Relaxed structures: P-1 Nb2Se9(001) on F-43m InP(100)

1 cell of Nb2Se9(001) on 4 of InP(100), with [100] along [01-1]; the film is strained by +2.7% and −1.8% in the plane and −0.3% along its normal. The learned potential PET-MAD placed the film on the substrate, for up to three pairs of terminations. DFT then relaxed up to 6 Å on each side of the interface, with the rest of the substrate held and the rest of the film rigid, and the same atoms of each slab alone.

The interface (32 In, 12 Nb, 32 P and 54 Se atoms), relaxed in r2SCAN+rVV10:
130
Lattice="0 8.3241 0 -8.3241 0 0 0 0 64" pbc="T T F"
P -4.158 2.026 6.831
P -8.32 6.188 6.831
In -5.768 2.087 8.654
In -2.56 2.091 8.664
In -1.606 6.25 8.654
In -6.722 6.253 8.664
P -6.248 0.008 10.065
P -2.081 0.005 10.062
P -6.243 4.167 10.062
P -2.086 4.17 10.065
In -0.003 0.025 11.56
In -0.002 4.137 11.556
In -4.165 4.187 11.56
In -4.164 8.3 11.556
P -4.162 2.081 13.025
P 0 2.081 13.025
P -4.162 6.243 13.025
P 0 6.243 13.025
In -6.243 2.081 14.496
In -2.081 2.081 14.496
In -6.243 6.243 14.496
In -2.081 6.243 14.496
P -6.243 0 15.968
P -2.081 0 15.968
P -6.243 4.162 15.968
P -2.081 4.162 15.968
In -4.162 0 17.439
In 0 0 17.439
In -4.162 4.162 17.439
In 0 4.162 17.439
P -4.162 2.081 18.911
P 0 2.081 18.911
P -4.162 6.243 18.911
P 0 6.243 18.911
In -6.243 2.081 20.382
In -2.081 2.081 20.382
In -6.243 6.243 20.382
In -2.081 6.243 20.382
P -6.243 0 21.854
P -2.081 0 21.854
P -6.243 4.162 21.854
P -2.081 4.162 21.854
In -4.162 0 23.325
In 0 0 23.325
In -4.162 4.162 23.325
In 0 4.162 23.325
P -4.162 2.081 24.797
P 0 2.081 24.797
P -4.162 6.243 24.797
P 0 6.243 24.797
In -2.08 2.17 26.217
In -6.257 2.128 26.309
In -2.066 6.137 26.265
In -6.256 6.208 26.305
P -1.878 0.022 27.496
P -6.303 0.005 27.774
P -2.15 4.113 27.814
P -6.308 4.171 27.9
In -3.998 0.005 28.766
In -0.077 0.126 29.322
In -0.113 3.96 29.41
In -4.229 4.194 29.453
P -3.391 6.48 30.451
Se -3.242 1.857 30.599
Se -1.097 6.295 30.666
P -0.202 1.952 31.085
Se -6.516 7.082 31.611
Se -6.008 4.395 31.662
Nb -4.38 8.272 31.889
Se -6.392 1.914 32.081
Se -3.138 6.898 33.635
Se -8.287 4.952 33.912
Nb -5.803 5.935 33.947
Se -4.728 0.064 34.496
Se -4.932 3.681 34.951
Se -7.934 6.886 35.148
Se -8.077 2.089 35.783
Nb -7.116 4.604 36.221
Se -4.705 5.516 36.354
Se -6.814 0.908 37.422
Se -1.116 4.699 37.63
Se -2.019 8.292 37.646
Se -3.182 1.974 37.759
Nb -0.622 2.102 38.391
Se -6.536 3.328 38.511
Se -7.533 5.777 38.543
Se -4.043 5.493 39.919
Se -5.042 7.945 39.952
Nb -2.631 0.845 40.07
Se -0.071 0.973 40.7
Se -1.235 2.979 40.815
Se -2.137 6.573 40.831
Se -4.764 2.037 41.039
Se -6.91 5.593 42.168
Nb -4.483 6.633 42.249
Se -3.507 0.842 42.666
Se -3.554 4.428 43.352
Se -6.668 7.543 43.422
Se -6.716 2.804 44.107
Nb -5.74 5.337 44.524
Se -3.312 6.377 44.604
Se -5.459 1.607 45.734
Se -8.086 5.398 45.942
Se -0.664 0.666 45.958
Se -1.827 2.672 46.071
Nb -7.592 2.8 46.702
Se -5.181 4.027 46.822
Se -6.179 6.475 46.855
Se -2.688 6.191 48.231
Se -3.687 0.319 48.264
Nb -1.277 1.543 48.382
Se -7.041 1.671 49.012
Se -8.204 3.677 49.126
Se -0.783 7.271 49.143
Se -3.409 2.735 49.35
Se -5.434 6.263 50.476
Nb -3.095 7.379 50.569
Se -2.171 1.578 50.986
Se -2.227 5.163 51.736
Se -5.325 8.299 51.662
Se -5.769 3.872 52.568
Nb -4.359 6.198 52.931
Se -1.873 7.149 52.883
Se -5.062 1.748 53.839
Se -6.538 6.422 54.44
Nb -5.486 3.959 55.11
Se -4.745 7.809 55.073
Se -3.303 4.896 55.209
Se -6.985 4.239 57.121
Se -5.535 2.433 57.157

The strained slab of P-1 Nb2Se9(001) alone (12 Nb and 54 Se atoms), relaxed in r2SCAN+rVV10:
66
Lattice="0 8.3241 0 -8.3241 0 0 0 0 40.32" pbc="T T F"
Se -4.129 1.721 6.557
Se -2.912 8.082 6.668
Se -6.557 7.099 8.114
Se -5.438 4.294 8.319
Nb -4.636 0.125 8.461
Se -6.05 2.228 9.31
Se -3.226 6.631 9.846
Se -8.2 4.871 10.42
Nb -5.725 5.894 10.487
Se -4.417 8.287 11.008
Se -4.947 3.634 11.532
Se -7.919 6.841 11.62
Se -8.073 2.081 12.369
Nb -7.091 4.6 12.779
Se -4.714 5.595 12.926
Se -6.795 0.904 13.987
Se -1.097 4.695 14.195
Se -1.999 8.287 14.211
Se -3.162 1.97 14.324
Nb -0.603 2.098 14.956
Se -6.517 3.324 15.075
Se -7.514 5.772 15.108
Se -4.023 5.489 16.484
Se -5.022 7.941 16.517
Nb -2.612 0.841 16.635
Se -0.052 0.969 17.265
Se -1.216 2.975 17.38
Se -2.118 6.569 17.396
Se -4.745 2.033 17.604
Se -6.891 5.589 18.733
Nb -4.464 6.628 18.814
Se -3.488 0.838 19.231
Se -3.534 4.424 19.917
Se -6.649 7.538 19.987
Se -6.696 2.8 20.672
Nb -5.72 5.333 21.089
Se -3.293 6.373 21.169
Se -5.44 1.603 22.299
Se -0.645 0.662 22.523
Se -8.066 5.394 22.507
Se -1.808 2.668 22.636
Nb -7.572 2.796 23.267
Se -5.162 4.022 23.387
Se -6.159 6.471 23.419
Se -3.668 0.315 24.828
Se -2.669 6.187 24.796
Nb -1.258 1.539 24.947
Se -7.021 1.667 25.577
Se -8.185 3.673 25.691
Se -0.763 7.267 25.708
Se -3.39 2.731 25.915
Se -5.415 6.259 27.041
Nb -3.076 7.375 27.134
Se -2.151 1.574 27.552
Se -5.306 8.295 28.227
Se -2.208 5.159 28.301
Se -5.75 3.867 29.133
Se -1.854 7.145 29.448
Nb -4.34 6.194 29.497
Se -5.043 1.744 30.404
Se -6.518 6.418 31.005
Se -4.726 7.804 31.638
Nb -5.467 3.955 31.675
Se -3.283 4.891 31.774
Se -5.516 2.429 33.722
Se -6.966 4.235 33.686

The interface (32 In, 12 Nb, 32 P and 54 Se atoms), relaxed in r2SCAN+rVV10:
130
Lattice="0 8.3241 0 -8.3241 0 0 0 0 64" pbc="T T F"
In -0.001 0.005 7.188
In -4.163 4.167 7.188
P -4.161 1.784 7.394
P 0.001 2.387 7.396
P -8.323 5.946 7.394
P -4.161 6.549 7.396
In -6.242 2.08 8.949
In -2.084 2.08 8.95
In -6.247 6.242 8.95
In -2.08 6.242 8.949
P -6.236 4.16 10.437
P -2.088 4.161 10.437
P -6.25 8.323 10.437
P -2.074 8.322 10.437
In -4.162 0 11.9
In 0 0 11.9
In -4.162 4.162 11.9
In 0 4.162 11.9
P -4.162 2.081 13.372
P 0 2.081 13.372
P -4.162 6.243 13.372
P 0 6.243 13.372
In -6.243 2.081 14.843
In -2.081 2.081 14.843
In -6.243 6.243 14.843
In -2.081 6.243 14.843
P -6.243 0 16.315
P -2.081 0 16.315
P -6.243 4.162 16.315
P -2.081 4.162 16.315
In -4.162 0 17.786
In 0 0 17.786
In -4.162 4.162 17.786
In 0 4.162 17.786
P -4.162 2.081 19.258
P 0 2.081 19.258
P -4.162 6.243 19.258
P 0 6.243 19.258
In -6.243 2.081 20.729
In -2.081 2.081 20.729
In -6.243 6.243 20.729
In -2.081 6.243 20.729
P -6.243 0 22.201
P -2.081 0 22.201
P -6.243 4.162 22.201
P -2.081 4.162 22.201
In -4.162 0 23.672
In 0 0 23.672
In -4.162 4.162 23.672
In 0 4.162 23.672
P -4.344 2.06 25.127
P -3.952 6.263 25.106
P -0.174 2.076 25.184
P -8.179 6.25 25.164
In -6.002 5.904 26.514
In -2.336 2.396 26.619
In -6.424 1.945 26.673
In -1.901 6.354 26.689
P -2.163 0.289 28.144
P -6.106 7.972 28.069
P -5.894 3.944 28.153
P -2.4 4.421 28.238
In -8.308 4.115 28.582
Se -0.657 1.469 29.392
Se -7.644 6.918 29.392
In -4.174 0.102 29.743
Se -6.496 2.487 31.231
Nb -7.57 0.332 31.328
Se -3.432 2.018 31.423
Se -5.306 7.41 31.918
Se -1.357 1 32.562
Nb -5.302 1.377 33.384
Se -4.512 3.882 33.684
Se -7.644 0.02 33.844
Se -3.207 0.377 34.62
Se -6.475 3.331 34.798
Se -1.694 3.498 35.485
Se -5.228 0.181 35.842
Nb -4.202 2.543 35.912
Se -0.533 2.211 37.109
Se -4.324 4.837 37.318
Se -7.916 5.74 37.334
Se -1.599 6.903 37.447
Nb -1.727 4.343 38.078
Se -2.953 1.933 38.198
Se -5.401 2.93 38.23
Se -7.57 0.439 39.639
Se -5.118 7.763 39.606
Nb -0.47 6.352 39.757
Se -0.598 3.792 40.388
Se -2.604 4.956 40.502
Se -6.198 5.858 40.519
Se -1.662 0.161 40.726
Se -5.218 2.307 41.856
Nb -6.257 8.204 41.936
Se -0.467 7.228 42.353
Se -4.053 7.275 43.039
Se -7.167 2.065 43.109
Se -2.429 2.113 43.794
Nb -4.962 1.136 44.212
Se -6.002 7.033 44.292
Se -1.232 0.856 45.421
Se -5.023 3.482 45.629
Se -0.291 4.385 45.646
Se -2.297 5.548 45.759
Nb -2.425 2.988 46.39
Se -3.651 0.578 46.51
Se -6.1 1.575 46.542
Se -5.816 6.409 47.918
Se -8.268 7.408 47.951
Nb -1.168 4.998 48.069
Se -1.296 2.438 48.7
Se -3.302 3.601 48.814
Se -6.896 4.504 48.831
Se -2.36 7.13 49.038
Se -5.888 0.831 50.163
Nb -7.004 6.816 50.257
Se -1.203 5.891 50.674
Se -7.924 0.722 51.349
Se -4.788 5.948 51.423
Se -3.497 1.166 52.255
Se -6.774 5.594 52.571
Nb -5.823 8.08 52.619
Se -1.373 0.459 53.527
Se -6.047 1.934 54.127
Se -7.433 0.142 54.761
Nb -3.584 0.883 54.798
Se -4.521 7.024 54.897
Se -2.058 0.932 56.844
Se -3.864 2.382 56.809
